Relaxed structures: SrRhO6I

In SrRhO6I, every I atom was replaced by Cl or Br. Each began in the structure of SrRhO6I, and the atoms and the lattice relaxed within its symmetry.

SrRhO6I (P312), relaxed in PBEsol (GPAW) (doubtful: two programs disagree under PBEsol):
{"group": "P312", "cell": {"a": 5.271, "c": 5.342}, "sites": [["I", "1f", "2/3", "1/3", 0.5], ["O", "6l", 0.3683, 0.0012, 0.7035], ["Rh", "1d", "1/3", "2/3", 0.5], ["Sr", "1a", 0, 0, 0]]}

SrRhO6Cl (P312), unstable to distortion according to a learned potential, relaxed in PBEsol (GPAW) (doubtful: two programs disagree under PBEsol):
{"group": "P312", "cell": {"a": 4.967, "c": 5.327}, "sites": [["Cl", "1f", "2/3", "1/3", 0.5], ["O", "6l", 0.3838, 0.0275, 0.6905], ["Rh", "1d", "1/3", "2/3", 0.5], ["Sr", "1a", 0, 0, 0]]}

SrRhO6Cl (P312), unstable to distortion according to a learned potential, relaxed in r2SCAN (VASP) (doubtful: two programs disagree under PBEsol):
{"group": "P312", "cell": {"a": 4.952, "c": 5.361}, "sites": [["Cl", "1f", "2/3", "1/3", 0.5], ["O", "6l", 0.3865, 0.0334, 0.6876], ["Rh", "1d", "1/3", "2/3", 0.5], ["Sr", "1a", 0, 0, 0]]}

SrRhO6Br (P312), relaxed in PBEsol (GPAW) (doubtful: two programs disagree under PBEsol):
{"group": "P312", "cell": {"a": 5.133, "c": 5.342}, "sites": [["Br", "1f", "2/3", "1/3", 0.5], ["O", "6l", 0.3725, 0.0061, 0.6986], ["Rh", "1d", "1/3", "2/3", 0.5], ["Sr", "1a", 0, 0, 0]]}

SrRhO6Br (P312), held on the lattice of SrRhO6I, relaxed in HSE06 (VASP) (doubtful: two programs disagree under PBEsol):
{"group": "P312", "cell": {"a": 5.18, "c": 5.396}, "sites": [["Br", "1f", "2/3", "1/3", 0.5], ["O", "6l", 0.3875, 0.0284, 0.6889], ["Rh", "1d", "1/3", "2/3", 0.5], ["Sr", "1a", 0, 0, 0]]}

SrRhO6Br (P312), held on the lattice of SrRhO6I, relaxed in PBEsol (GPAW) (doubtful: two programs disagree under PBEsol):
{"group": "P312", "cell": {"a": 5.271, "c": 5.342}, "sites": [["Br", "1f", "2/3", "1/3", 0.5], ["O", "6l", 0.3724, 0.0015, 0.6973], ["Rh", "1d", "1/3", "2/3", 0.5], ["Sr", "1a", 0, 0, 0]]}

SrRhO6Br (P312), held on the lattice of SrRhO6I, relaxed in r2SCAN (VASP) (doubtful: two programs disagree under PBEsol):
{"group": "P312", "cell": {"a": 5.21, "c": 5.382}, "sites": [["Br", "1f", "2/3", "1/3", 0.5], ["O", "6l", 0.378, 0.0124, 0.6945], ["Rh", "1d", "1/3", "2/3", 0.5], ["Sr", "1a", 0, 0, 0]]}
